Relaxed structures from a DFT study of interstitial Li inside the layer in free-standing monolayer 2H-MoTe2

They can include metastable forms and reference structures, such as a clean host or a free molecule. Learned potentials proposed many of the starting structures, and made any amorphous part.

A slab (LiMo36Te72, charge +1, net moment 2 μB), relaxed in r2SCAN+rVV10:
109
Lattice="21.2375 0 0 -10.6187 18.3922 0 0 0 20" pbc="T T F"
Te 1.782 5.227 8.13
Te -1.773 5.271 8.104
Te -5.184 17.321 8.134
Te 5.151 17.285 8.092
Te 7.087 2.037 8.208
Te 10.621 2.049 8.195
Te 14.164 2.029 8.206
Te 0.02 2.189 8.192
Te 5.31 5.111 8.206
Te 8.851 5.109 8.207
Te 12.396 5.106 8.213
Te 15.941 5.104 8.203
Te -3.556 8.205 8.206
Te 0.012 8.22 8.212
Te 3.562 8.195 8.206
Te 7.093 8.171 8.195
Te 10.621 8.174 8.201
Te 14.151 8.172 8.199
Te -5.3 11.23 8.191
Te -1.763 11.243 8.195
Te 1.765 11.24 8.189
Te 5.307 11.222 8.198
Te 8.852 11.241 8.207
Te 12.389 11.241 8.206
Te -7.015 14.258 8.182
Te -3.509 14.281 8.208
Te -0.001 14.289 8.192
Te 3.501 14.264 8.207
Te 7.005 14.262 8.176
Te 10.622 14.336 8.226
Te -8.656 17.267 8.152
Te 8.739 17.283 8.183
Te -1.743 17.359 8.197
Te 1.734 17.36 8.206
Te 3.52 2.011 8.268
Te 17.762 1.992 8.299
Mo 10.613 0.013 10
Li 1.19 0.54 9.997
Mo 19.733 0.828 10
Mo 12.393 3.048 9.999
Mo 5.324 3.072 9.999
Mo 8.861 3.061 9.999
Mo 15.919 3.066 9.999
Mo 1.789 3.323 9.999
Mo -1.711 3.432 10
Mo 3.528 6.149 9.999
Mo 7.077 6.139 9.999
Mo 10.621 6.134 9.999
Mo 14.178 6.132 9.999
Mo -3.526 6.153 9.999
Mo 0.009 6.159 10
Mo -1.774 9.216 9.999
Mo 1.79 9.223 10
Mo 5.335 9.194 9.999
Mo 8.85 9.193 9.999
Mo 12.388 9.192 9.999
Mo 15.911 9.204 9.999
Mo -7.052 12.239 9.998
Mo -3.529 12.238 9.999
Mo 3.527 12.228 10
Mo 0.005 12.256 10
Mo 7.06 12.255 9.999
Mo 10.62 12.268 9.999
Mo -8.747 15.245 9.998
Mo 8.732 15.238 9.999
Mo -5.267 15.326 9.998
Mo -1.744 15.316 9.999
Mo 1.747 15.309 10
Mo 5.261 15.315 10
Mo 6.774 18.121 10
Mo -6.851 18.26 9.998
Mo -3.504 18.365 9.999
Mo 3.522 18.36 10
Te 3.52 2.01 11.73
Te 17.761 1.992 11.7
Te 7.087 2.037 11.791
Te 10.62 2.049 11.804
Te 14.163 2.03 11.793
Te 0.021 2.188 11.807
Te 5.31 5.111 11.793
Te 8.851 5.109 11.791
Te 12.395 5.106 11.785
Te 15.941 5.104 11.795
Te -3.557 8.205 11.792
Te 0.012 8.22 11.787
Te 3.562 8.195 11.793
Te 7.093 8.171 11.803
Te 10.621 8.174 11.797
Te 14.151 8.173 11.799
Te -5.3 11.23 11.807
Te -1.763 11.243 11.804
Te 1.765 11.24 11.81
Te 5.308 11.222 11.801
Te 8.852 11.241 11.791
Te 12.39 11.241 11.792
Te -7.015 14.259 11.814
Te -3.51 14.282 11.789
Te -0.002 14.289 11.807
Te 3.501 14.264 11.793
Te 7.006 14.262 11.823
Te 10.623 14.336 11.771
Te -8.658 17.268 11.842
Te 8.738 17.283 11.817
Te -1.743 17.359 11.802
Te 1.734 17.36 11.793
Te 1.782 5.227 11.869
Te -1.773 5.271 11.896
Te -5.185 17.321 11.863
Te 5.151 17.285 11.908

A slab (LiMo36Te72, charge +1, net moment 4 μB), relaxed in r2SCAN+rVV10:
109
Lattice="21.2375 0 0 -10.6187 18.3922 0 0 0 20" pbc="T T F"
Te -1.776 5.308 8.112
Te 1.771 5.296 8.107
Te -7.004 14.239 8.141
Te -5.209 17.298 8.094
Te 5.19 17.285 8.1
Te 7.074 2.026 8.213
Te 10.627 2.044 8.194
Te 14.189 2.024 8.208
Te 0.015 2.27 8.181
Te 5.298 5.114 8.207
Te 8.845 5.093 8.211
Te 12.4 5.09 8.213
Te 15.955 5.093 8.208
Te -3.557 8.222 8.207
Te 3.559 8.216 8.206
Te 7.086 8.159 8.195
Te 10.62 8.152 8.203
Te 14.155 8.152 8.197
Te 0.003 8.263 8.205
Te -5.305 11.225 8.195
Te 5.303 11.221 8.196
Te 8.84 11.209 8.205
Te 12.394 11.213 8.214
Te -1.766 11.265 8.19
Te 1.764 11.262 8.191
Te 7.002 14.238 8.16
Te -3.519 14.288 8.22
Te -0.001 14.305 8.19
Te 3.509 14.275 8.209
Te 10.612 14.273 8.224
Te 8.782 17.243 8.206
Te -1.753 17.369 8.204
Te 1.75 17.366 8.209
Te 3.492 2.034 8.284
Te 17.81 1.977 8.3
Te -8.763 17.253 8.341
Mo 10.619 0.014 10
Mo 19.817 0.823 10
Li 1.399 0.858 10
Mo 8.86 3.042 10
Mo 12.405 3.036 10
Mo 15.955 3.048 10
Mo 5.322 3.078 10
Mo -1.702 3.449 10
Mo 1.779 3.438 10
Mo 7.07 6.13 10
Mo 10.622 6.113 10
Mo 14.183 6.115 10
Mo -3.529 6.175 10
Mo -0.002 6.221 10
Mo 3.521 6.175 10
Mo -1.778 9.248 10
Mo 1.784 9.246 10
Mo 5.335 9.199 10
Mo 8.846 9.17 10
Mo 12.395 9.163 10
Mo 15.902 9.2 10
Mo -3.535 12.237 10
Mo 3.532 12.238 10
Mo 7.057 12.241 10
Mo 10.607 12.221 10
Mo -7.052 12.253 10
Mo -0.001 12.277 10
Mo -8.723 15.115 10
Mo 8.72 15.172 10
Mo -5.31 15.322 10
Mo -1.744 15.328 10
Mo 1.751 15.317 10
Mo 5.283 15.31 10
Mo 6.83 18.12 10
Mo -6.788 18.245 10
Mo -3.545 18.346 10
Mo 3.549 18.358 10
Te 3.492 2.034 11.716
Te 17.81 1.977 11.7
Te -8.762 17.253 11.659
Te 7.074 2.026 11.787
Te 10.627 2.044 11.806
Te 14.189 2.024 11.792
Te 0.015 2.27 11.818
Te 5.298 5.114 11.793
Te 8.845 5.093 11.79
Te 12.4 5.09 11.787
Te 15.955 5.092 11.792
Te -3.557 8.222 11.793
Te 3.559 8.216 11.794
Te 7.086 8.158 11.805
Te 10.62 8.152 11.797
Te 14.155 8.151 11.803
Te 0.003 8.263 11.796
Te -5.305 11.225 11.805
Te 5.303 11.221 11.804
Te 8.84 11.209 11.795
Te 12.394 11.213 11.786
Te -1.766 11.265 11.81
Te 1.764 11.262 11.809
Te 7.002 14.238 11.84
Te -3.519 14.288 11.78
Te -0.001 14.305 11.81
Te 3.509 14.275 11.791
Te 10.612 14.273 11.777
Te 8.782 17.243 11.794
Te -1.753 17.369 11.796
Te 1.75 17.366 11.791
Te -1.776 5.308 11.888
Te 1.771 5.296 11.893
Te -7.004 14.239 11.859
Te -5.209 17.298 11.906
Te 5.19 17.285 11.9

A slab (LiMo36Te72, charge +1, net moment 2 μB), relaxed in HSE06:
109
Lattice="21.0747 0 0 -10.5374 18.2512 0 0 0 20" pbc="T T F"
Te -0.001 2.151 8.09
Te -6.896 14.13 8.073
Te 6.901 14.133 8.071
Te 3.511 2.041 8.212
Te 7.023 2.024 8.224
Te 10.537 2.033 8.21
Te 14.051 2.025 8.223
Te 17.563 2.043 8.211
Te -1.768 5.09 8.222
Te 1.768 5.089 8.223
Te 5.279 5.077 8.207
Te 8.785 5.068 8.208
Te 12.29 5.069 8.209
Te 15.796 5.078 8.207
Te -3.507 8.113 8.205
Te 0.001 8.118 8.208
Te 3.509 8.113 8.204
Te 7.024 8.103 8.202
Te 10.538 8.117 8.224
Te 14.052 8.104 8.201
Te -5.249 11.133 8.226
Te -1.745 11.147 8.203
Te 1.748 11.147 8.204
Te 5.253 11.136 8.23
Te 8.764 11.163 8.219
Te 12.311 11.165 8.225
Te -3.478 14.192 8.223
Te 0.001 14.188 8.205
Te 3.479 14.193 8.221
Te 10.538 14.213 8.248
Te -5.245 17.222 8.208
Te -1.742 17.24 8.202
Te 1.741 17.24 8.202
Te 5.244 17.222 8.209
Te -8.769 17.228 8.297
Te 8.765 17.226 8.3
Mo 3.585 0.025 10
Mo 10.537 0.006 10
Mo 17.489 0.028 10
Mo -0.001 0.342 10
Mo -1.726 3.045 10
Mo 1.725 3.043 10
Mo 8.785 3.046 10
Mo 12.289 3.046 10
Mo 5.258 3.059 10
Mo 15.816 3.06 10
Mo 0 6.101 10
Mo 3.532 6.099 10
Mo 7.036 6.086 10
Mo 10.536 6.08 10
Mo 14.041 6.087 10
Mo 17.543 6.098 10
Mo -1.754 9.128 10
Mo 1.758 9.128 10
Mo 5.268 9.098 10
Mo 8.757 9.14 10
Mo 12.32 9.135 10
Mo 15.807 9.099 10
Mo -6.996 12.217 10
Mo -3.486 12.157 10
Mo 0.001 12.161 10
Mo 3.487 12.161 10
Mo 7.008 12.226 10
Mo 10.53 12.154 10
Mo -8.472 14.972 10
Mo 8.478 14.966 10
Mo -5.276 15.174 10
Mo -1.729 15.22 10
Mo 1.732 15.221 10
Mo 5.279 15.17 10
Li 10.543 16.197 10.001
Mo -3.496 18.226 10
Mo 3.494 18.228 10
Te -8.769 17.228 11.703
Te 8.765 17.226 11.7
Te 3.511 2.041 11.789
Te 7.023 2.024 11.777
Te 10.537 2.033 11.791
Te 14.051 2.025 11.777
Te 17.563 2.043 11.789
Te -1.768 5.09 11.779
Te 1.768 5.089 11.778
Te 5.279 5.077 11.793
Te 8.785 5.068 11.793
Te 12.29 5.069 11.792
Te 15.796 5.078 11.794
Te -3.507 8.113 11.795
Te 0.001 8.118 11.792
Te 3.509 8.113 11.797
Te 7.024 8.104 11.799
Te 10.538 8.117 11.776
Te 14.052 8.104 11.8
Te -5.249 11.133 11.774
Te -1.745 11.147 11.797
Te 1.748 11.147 11.797
Te 5.253 11.136 11.77
Te 8.764 11.164 11.782
Te 12.311 11.165 11.776
Te -3.478 14.192 11.778
Te 0.001 14.188 11.795
Te 3.479 14.193 11.78
Te 10.538 14.213 11.752
Te -5.245 17.222 11.792
Te -1.742 17.24 11.798
Te 1.741 17.24 11.798
Te 5.244 17.222 11.791
Te -0.001 2.151 11.91
Te -6.896 14.131 11.927
Te 6.901 14.133 11.929

A slab (LiMo36Te72, charge +1), relaxed in HSE06:
109
Lattice="21.0747 0 0 -10.5374 18.2512 0 0 0 20" pbc="T T F"
Te -0.007 2.162 8.08
Te -6.91 14.12 8.081
Te 6.917 14.132 8.082
Te 3.505 2.04 8.211
Te 7.016 2.021 8.224
Te 10.534 2.03 8.209
Te 14.05 2.029 8.223
Te 17.565 2.053 8.207
Te -1.767 5.099 8.223
Te 1.77 5.091 8.225
Te 5.276 5.074 8.203
Te 8.782 5.063 8.21
Te 12.289 5.065 8.207
Te 15.798 5.08 8.205
Te -3.505 8.115 8.203
Te 0.004 8.122 8.206
Te 3.513 8.115 8.207
Te 7.025 8.096 8.202
Te 10.54 8.109 8.223
Te 14.055 8.097 8.205
Te -5.248 11.128 8.223
Te -1.744 11.15 8.207
Te 5.261 11.133 8.225
Te 8.768 11.142 8.214
Te 12.318 11.141 8.208
Te 1.754 11.15 8.204
Te -3.486 14.194 8.225
Te 0.004 14.191 8.206
Te 3.492 14.196 8.226
Te -5.26 17.221 8.211
Te -1.747 17.239 8.204
Te 1.743 17.242 8.202
Te 5.253 17.229 8.213
Te 10.518 14.182 8.282
Te -8.784 17.233 8.284
Te 8.761 17.223 8.284
Mo 3.57 0.03 10
Mo 10.536 0.004 10
Mo 17.506 0.042 9.999
Mo -0.027 0.372 9.999
Mo -1.728 3.049 9.999
Mo 1.717 3.04 10
Mo 8.781 3.039 10.001
Mo 12.286 3.044 10
Mo 5.25 3.06 10.001
Mo 15.821 3.062 10
Mo 0.003 6.106 10
Mo 3.536 6.097 10
Mo 7.029 6.078 10.001
Mo 10.537 6.074 10
Mo 14.042 6.077 10
Mo 17.543 6.103 10
Mo -1.751 9.127 10
Mo 1.758 9.131 10
Mo 5.276 9.1 10
Mo 8.758 9.121 10
Mo 12.319 9.126 10
Mo 15.813 9.098 10
Mo 10.548 12.097 9.999
Mo -7.004 12.186 10
Mo -3.491 12.156 10.001
Mo 0.007 12.165 10
Mo 3.498 12.157 10
Mo 7.015 12.213 9.999
Mo -8.47 14.995 10
Mo 8.48 15.031 9.999
Mo -5.288 15.174 10
Mo -1.731 15.22 10.001
Mo 1.737 15.225 10
Mo 5.304 15.176 9.999
Li 10.586 16.249 9.999
Mo -3.505 18.223 10.001
Mo 3.498 18.231 10
Te 10.517 14.183 11.716
Te -8.785 17.233 11.715
Te 8.76 17.223 11.714
Te 3.504 2.04 11.789
Te 7.016 2.021 11.777
Te 10.534 2.03 11.792
Te 14.051 2.029 11.776
Te 17.565 2.052 11.791
Te -1.767 5.098 11.777
Te 1.769 5.091 11.776
Te 5.276 5.075 11.798
Te 8.783 5.063 11.791
Te 12.289 5.065 11.793
Te 15.798 5.079 11.795
Te -3.505 8.115 11.798
Te 0.004 8.122 11.794
Te 3.513 8.115 11.794
Te 7.025 8.096 11.799
Te 10.54 8.109 11.777
Te 14.055 8.097 11.795
Te -5.249 11.128 11.778
Te -1.744 11.15 11.794
Te 5.262 11.134 11.774
Te 8.768 11.142 11.785
Te 12.318 11.141 11.792
Te 1.754 11.151 11.796
Te -3.486 14.193 11.776
Te 0.004 14.191 11.795
Te 3.493 14.196 11.773
Te -5.26 17.221 11.79
Te -1.747 17.238 11.798
Te 1.744 17.242 11.798
Te 5.253 17.229 11.785
Te -0.007 2.162 11.918
Te -6.911 14.12 11.92
Te 6.917 14.132 11.916

A slab (LiMo36Te72, net moment 3 μB), relaxed in HSE06:
109
Lattice="21.0747 0 0 -10.5374 18.2512 0 0 0 20" pbc="T T F"
Te 0.001 2.171 8.088
Te -6.899 14.125 8.088
Te 6.903 14.125 8.088
Te 7.023 2.027 8.225
Te 10.539 2.033 8.211
Te 14.054 2.027 8.226
Te 3.51 2.052 8.212
Te 17.566 2.052 8.213
Te -1.767 5.101 8.222
Te 1.769 5.101 8.221
Te 5.277 5.08 8.206
Te 8.785 5.069 8.211
Te 12.292 5.07 8.211
Te 15.8 5.081 8.206
Te -3.505 8.116 8.204
Te 0.001 8.123 8.206
Te 3.508 8.116 8.205
Te 7.021 8.102 8.206
Te 10.539 8.117 8.226
Te 14.056 8.102 8.206
Te -5.246 11.129 8.221
Te -1.745 11.149 8.206
Te 1.749 11.149 8.206
Te 5.249 11.129 8.222
Te 8.761 11.146 8.213
Te 12.317 11.146 8.213
Te -3.478 14.191 8.221
Te 0.002 14.19 8.204
Te 3.481 14.191 8.222
Te -5.248 17.224 8.212
Te -1.743 17.24 8.206
Te 1.746 17.24 8.206
Te 5.251 17.224 8.213
Te 10.539 14.183 8.294
Te -8.768 17.244 8.294
Te 8.77 17.245 8.293
Mo 3.583 0.04 10
Mo 10.539 0.006 10
Mo 17.495 0.041 10
Mo 0.001 0.37 10
Mo 8.787 3.045 10
Mo 12.29 3.046 10
Mo -1.726 3.063 10
Mo 1.728 3.063 10
Mo 5.258 3.066 10
Mo 15.819 3.067 10.001
Mo 0.001 6.111 10
Mo 3.532 6.104 10
Mo 7.03 6.082 10
Mo 10.539 6.08 10.001
Mo 14.047 6.083 10
Mo 17.544 6.105 10
Mo -1.751 9.129 10
Mo 1.754 9.129 10
Mo 5.263 9.101 10
Mo 8.756 9.125 10.001
Mo 12.321 9.125 10.001
Mo 15.815 9.101 10
Mo 10.539 12.089 10
Mo -6.991 12.183 10
Mo -3.488 12.155 10
Mo 0.002 12.164 10
Mo 3.491 12.155 10
Mo 6.994 12.184 10
Mo -8.458 15.025 10
Mo 8.462 15.026 10
Mo -5.263 15.175 10
Mo -1.728 15.217 10
Mo 1.731 15.217 10
Mo 5.267 15.175 10
Li 10.54 16.222 9.994
Mo -3.497 18.231 10
Mo 3.499 18.23 10.001
Te 10.539 14.185 11.705
Te -8.769 17.243 11.705
Te 8.772 17.244 11.705
Te 7.023 2.027 11.775
Te 10.538 2.032 11.79
Te 14.054 2.027 11.775
Te 3.51 2.051 11.787
Te 17.567 2.052 11.788
Te -1.766 5.102 11.778
Te 1.769 5.101 11.779
Te 5.277 5.08 11.794
Te 8.785 5.069 11.79
Te 12.292 5.069 11.79
Te 15.801 5.081 11.795
Te -3.505 8.116 11.796
Te 0.001 8.123 11.794
Te 3.507 8.116 11.795
Te 7.021 8.102 11.795
Te 10.539 8.117 11.776
Te 14.056 8.102 11.795
Te -5.246 11.129 11.779
Te -1.745 11.149 11.793
Te 1.749 11.149 11.794
Te 5.249 11.13 11.779
Te 8.761 11.146 11.788
Te 12.317 11.146 11.788
Te -3.478 14.191 11.779
Te 0.001 14.189 11.796
Te 3.481 14.191 11.779
Te -5.249 17.224 11.788
Te -1.743 17.239 11.794
Te 1.745 17.24 11.795
Te 5.251 17.224 11.788
Te 0.001 2.17 11.912
Te -6.899 14.125 11.912
Te 6.903 14.126 11.912

A slab (LiMo36Te72, net moment 1 μB), relaxed in HSE06:
109
Lattice="21.0747 0 0 -10.5374 18.2512 0 0 0 20" pbc="T T F"
Te -0.001 2.168 8.089
Te -6.902 14.121 8.089
Te 6.907 14.126 8.088
Te 3.509 2.049 8.212
Te 7.021 2.024 8.226
Te 10.537 2.03 8.21
Te 14.053 2.025 8.226
Te 17.564 2.051 8.212
Te -1.768 5.1 8.222
Te 1.768 5.098 8.222
Te 5.276 5.078 8.206
Te 8.784 5.066 8.211
Te 12.291 5.067 8.21
Te 15.799 5.079 8.206
Te -3.505 8.114 8.204
Te 0.001 8.121 8.206
Te 3.508 8.114 8.205
Te 7.021 8.099 8.206
Te 10.538 8.114 8.226
Te 14.056 8.099 8.206
Te -5.247 11.126 8.222
Te -1.746 11.147 8.207
Te 1.75 11.148 8.207
Te 5.252 11.129 8.223
Te 8.762 11.142 8.211
Te 12.316 11.141 8.211
Te -3.48 14.189 8.222
Te 0.001 14.188 8.204
Te 3.484 14.191 8.223
Te -5.251 17.221 8.212
Te -1.744 17.237 8.206
Te 1.744 17.238 8.206
Te 5.25 17.224 8.211
Te 10.539 14.176 8.294
Te -8.77 17.241 8.294
Te 8.766 17.246 8.294
Mo 3.582 0.038 10
Mo 10.537 0.004 10
Mo 17.49 0.042 10
Mo 0.002 0.368 10
Mo 8.785 3.043 10
Mo 12.288 3.043 10
Mo -1.728 3.061 10
Mo 1.727 3.058 10
Mo 5.255 3.064 10
Mo 15.818 3.066 10
Mo 0 6.109 10
Mo 3.532 6.102 10
Mo 7.029 6.079 10
Mo 10.537 6.077 10
Mo 14.046 6.08 10
Mo 17.544 6.103 10
Mo -1.751 9.127 10
Mo 1.754 9.127 10
Mo 5.263 9.098 10
Mo 8.755 9.123 10
Mo 12.322 9.122 10
Mo 15.815 9.098 10
Mo 10.539 12.081 10
Mo -6.993 12.179 10
Mo -3.489 12.153 10
Mo 0.002 12.163 10
Mo 3.493 12.154 10
Mo 6.999 12.184 10
Mo -8.458 15.024 10
Mo 8.464 15.025 10
Mo -5.268 15.173 10
Mo -1.729 15.215 10
Mo 1.731 15.216 10
Mo 5.271 15.177 10
Li 10.544 16.224 9.996
Mo -3.499 18.226 10
Mo 3.498 18.228 10
Te 10.539 14.177 11.706
Te -8.771 17.241 11.706
Te 8.767 17.245 11.706
Te 3.509 2.048 11.788
Te 7.021 2.024 11.774
Te 10.537 2.03 11.79
Te 14.053 2.025 11.774
Te 17.564 2.051 11.789
Te -1.768 5.1 11.778
Te 1.768 5.098 11.778
Te 5.276 5.078 11.794
Te 8.784 5.066 11.79
Te 12.291 5.067 11.79
Te 15.8 5.079 11.795
Te -3.505 8.114 11.796
Te 0.002 8.121 11.794
Te 3.508 8.114 11.795
Te 7.021 8.099 11.794
Te 10.538 8.114 11.774
Te 14.056 8.099 11.795
Te -5.247 11.126 11.779
Te -1.745 11.147 11.794
Te 1.75 11.148 11.794
Te 5.252 11.129 11.777
Te 8.762 11.142 11.789
Te 12.316 11.141 11.789
Te -3.48 14.189 11.778
Te 0.001 14.187 11.796
Te 3.484 14.191 11.777
Te -5.251 17.221 11.788
Te -1.744 17.237 11.795
Te 1.744 17.237 11.795
Te 5.25 17.224 11.789
Te -0.002 2.168 11.911
Te -6.902 14.121 11.911
Te 6.907 14.126 11.912

A slab (LiMo36Te72, charge +2, net moment 1 μB), relaxed in HSE06:
109
Lattice="21.0747 0 0 -10.5374 18.2512 0 0 0 20" pbc="T T F"
Te 0.001 2.155 8.073
Te -6.92 14.13 8.055
Te 6.923 14.129 8.055
Te 3.504 2.042 8.211
Te 7.02 2.025 8.222
Te 10.538 2.031 8.207
Te 14.056 2.025 8.22
Te 17.572 2.043 8.208
Te -1.766 5.091 8.225
Te 1.769 5.091 8.226
Te 5.277 5.076 8.204
Te 8.785 5.061 8.204
Te 12.291 5.061 8.204
Te 15.8 5.076 8.203
Te -3.508 8.117 8.202
Te 0.001 8.125 8.208
Te 3.51 8.117 8.202
Te 7.024 8.095 8.199
Te 10.538 8.102 8.218
Te 14.053 8.094 8.197
Te -5.26 11.138 8.23
Te 5.263 11.139 8.231
Te 8.763 11.144 8.211
Te 12.313 11.143 8.213
Te -1.749 11.155 8.202
Te 1.751 11.155 8.203
Te -3.495 14.203 8.229
Te 0.001 14.196 8.209
Te 3.497 14.203 8.227
Te -5.258 17.225 8.212
Te -1.745 17.245 8.2
Te 1.746 17.245 8.2
Te 5.259 17.226 8.212
Te 10.539 14.19 8.275
Te -8.774 17.206 8.288
Te 8.774 17.206 8.289
Mo 3.567 0.027 10.001
Mo 10.538 0.006 10.001
Mo 17.509 0.031 10
Mo 0.001 0.375 10.001
Mo -1.716 3.032 10
Mo 1.717 3.033 10.001
Mo 8.784 3.042 10
Mo 12.293 3.041 9.999
Mo 5.251 3.057 10.001
Mo 15.826 3.057 9.999
Mo 0.001 6.105 10
Mo 3.536 6.102 10
Mo 7.036 6.078 9.999
Mo 10.537 6.07 9.998
Mo 14.042 6.078 9.998
Mo 17.542 6.101 9.999
Mo -1.757 9.136 9.999
Mo 1.76 9.135 10
Mo 5.275 9.097 9.999
Mo 8.761 9.126 9.998
Mo 12.317 9.124 9.997
Mo 15.801 9.098 9.998
Mo 10.537 12.113 9.999
Mo -7.027 12.236 9.999
Mo -3.493 12.163 10
Mo 0.001 12.166 10
Mo 3.495 12.165 10
Mo 7.032 12.236 9.999
Mo -8.467 14.973 10
Mo 8.472 14.97 10
Mo -5.328 15.173 10.001
Mo -1.738 15.232 10.001
Mo 1.741 15.232 10.001
Mo 5.329 15.171 10
Li 10.538 16.254 9.999
Mo -3.503 18.227 10.001
Mo 3.504 18.228 10
Te 10.54 14.189 11.724
Te -8.774 17.205 11.714
Te 8.774 17.204 11.711
Te 3.505 2.042 11.792
Te 7.021 2.026 11.78
Te 10.539 2.032 11.792
Te 14.056 2.026 11.779
Te 17.571 2.043 11.792
Te -1.767 5.092 11.775
Te 1.769 5.092 11.776
Te 5.278 5.077 11.796
Te 8.786 5.062 11.794
Te 12.291 5.062 11.792
Te 15.799 5.076 11.795
Te -3.509 8.117 11.795
Te 0.001 8.125 11.792
Te 3.511 8.117 11.797
Te 7.025 8.095 11.798
Te 10.539 8.102 11.776
Te 14.052 8.094 11.798
Te -5.26 11.137 11.768
Te 5.263 11.138 11.768
Te 8.764 11.143 11.785
Te 12.313 11.142 11.783
Te -1.749 11.154 11.798
Te 1.751 11.155 11.798
Te -3.495 14.202 11.773
Te 0.001 14.195 11.793
Te 3.498 14.202 11.773
Te -5.257 17.225 11.79
Te -1.744 17.245 11.802
Te 1.747 17.245 11.801
Te 5.259 17.226 11.789
Te 0.001 2.155 11.929
Te -6.921 14.129 11.945
Te 6.923 14.128 11.944

A slab (LiMo36Te72, charge -1, net moment 2 μB), relaxed in r2SCAN+rVV10:
109
Lattice="21.2375 0 0 -10.6187 18.3922 0 0 0 20" pbc="T T F"
Te -0.004 2.187 8.091
Te -6.96 14.237 8.093
Te 6.953 14.237 8.094
Te 7.067 2.04 8.213
Te 10.615 2.047 8.204
Te 14.163 2.041 8.216
Te 3.523 2.061 8.208
Te 17.706 2.06 8.208
Te -1.78 5.144 8.211
Te 1.776 5.146 8.208
Te 5.309 5.118 8.199
Te 8.847 5.111 8.204
Te 12.384 5.111 8.204
Te 15.922 5.117 8.199
Te -3.534 8.18 8.194
Te -0.001 8.189 8.194
Te 3.531 8.181 8.196
Te 7.073 8.172 8.2
Te 10.616 8.188 8.215
Te 14.16 8.172 8.2
Te -5.284 11.218 8.208
Te -1.758 11.234 8.194
Te 1.758 11.235 8.196
Te 5.282 11.217 8.211
Te 8.827 11.246 8.211
Te 12.406 11.247 8.208
Te -3.507 14.295 8.208
Te -0.001 14.298 8.195
Te 3.505 14.298 8.213
Te -5.306 17.352 8.207
Te -1.766 17.371 8.199
Te 1.761 17.372 8.2
Te 5.299 17.356 8.209
Te 10.617 14.307 8.282
Te -8.851 17.372 8.28
Te 8.846 17.372 8.282
Mo 3.579 0.026 9.998
Mo 10.617 0.003 9.997
Mo 17.648 0.029 10.001
Mo 0 0.354 10
Mo -1.738 3.098 9.998
Mo 1.727 3.104 9.997
Mo 5.295 3.086 9.996
Mo 8.846 3.068 9.996
Mo 12.383 3.069 9.998
Mo 15.938 3.086 9.999
Mo 7.077 6.133 9.997
Mo 10.616 6.133 9.997
Mo 14.155 6.132 9.997
Mo 0 6.166 9.997
Mo 3.551 6.154 9.997
Mo 17.681 6.154 9.997
Mo -5.298 9.176 9.996
Mo -1.765 9.2 9.996
Mo 1.762 9.201 9.997
Mo 5.296 9.176 9.998
Mo 8.825 9.199 9.999
Mo 12.408 9.201 9.998
Mo -3.51 12.246 9.996
Mo 3.51 12.245 9.999
Mo 10.617 12.215 10
Mo -7.029 12.279 9.998
Mo 0 12.257 9.997
Mo 7.026 12.28 10.001
Mo -8.55 15.156 9.999
Mo 8.542 15.15 10.002
Mo -5.298 15.275 9.997
Mo -1.746 15.328 9.996
Mo 1.742 15.331 9.998
Mo 5.298 15.285 10.001
Li 10.611 16.353 9.998
Mo -3.534 18.375 9.996
Mo 3.528 18.375 9.999
Te 10.618 14.307 11.719
Te -8.85 17.373 11.718
Te 8.847 17.373 11.72
Te 7.067 2.04 11.78
Te 10.614 2.047 11.79
Te 14.162 2.042 11.781
Te 3.524 2.061 11.786
Te 17.706 2.062 11.791
Te -1.78 5.146 11.784
Te 1.776 5.147 11.786
Te 5.309 5.117 11.795
Te 8.847 5.11 11.79
Te 12.384 5.112 11.791
Te 15.923 5.119 11.796
Te -3.533 8.181 11.799
Te -0.002 8.189 11.799
Te 3.53 8.18 11.799
Te 7.073 8.171 11.796
Te 10.617 8.187 11.781
Te 14.161 8.172 11.794
Te -5.283 11.217 11.784
Te -1.759 11.234 11.798
Te 1.756 11.234 11.8
Te 5.281 11.216 11.788
Te 8.828 11.245 11.789
Te 12.408 11.246 11.789
Te -3.506 14.295 11.785
Te -0.002 14.298 11.799
Te 3.503 14.297 11.786
Te -5.305 17.352 11.787
Te -1.767 17.371 11.793
Te 1.759 17.372 11.796
Te 5.298 17.356 11.792
Te -0.003 2.189 11.906
Te -6.958 14.236 11.903
Te 6.952 14.236 11.909
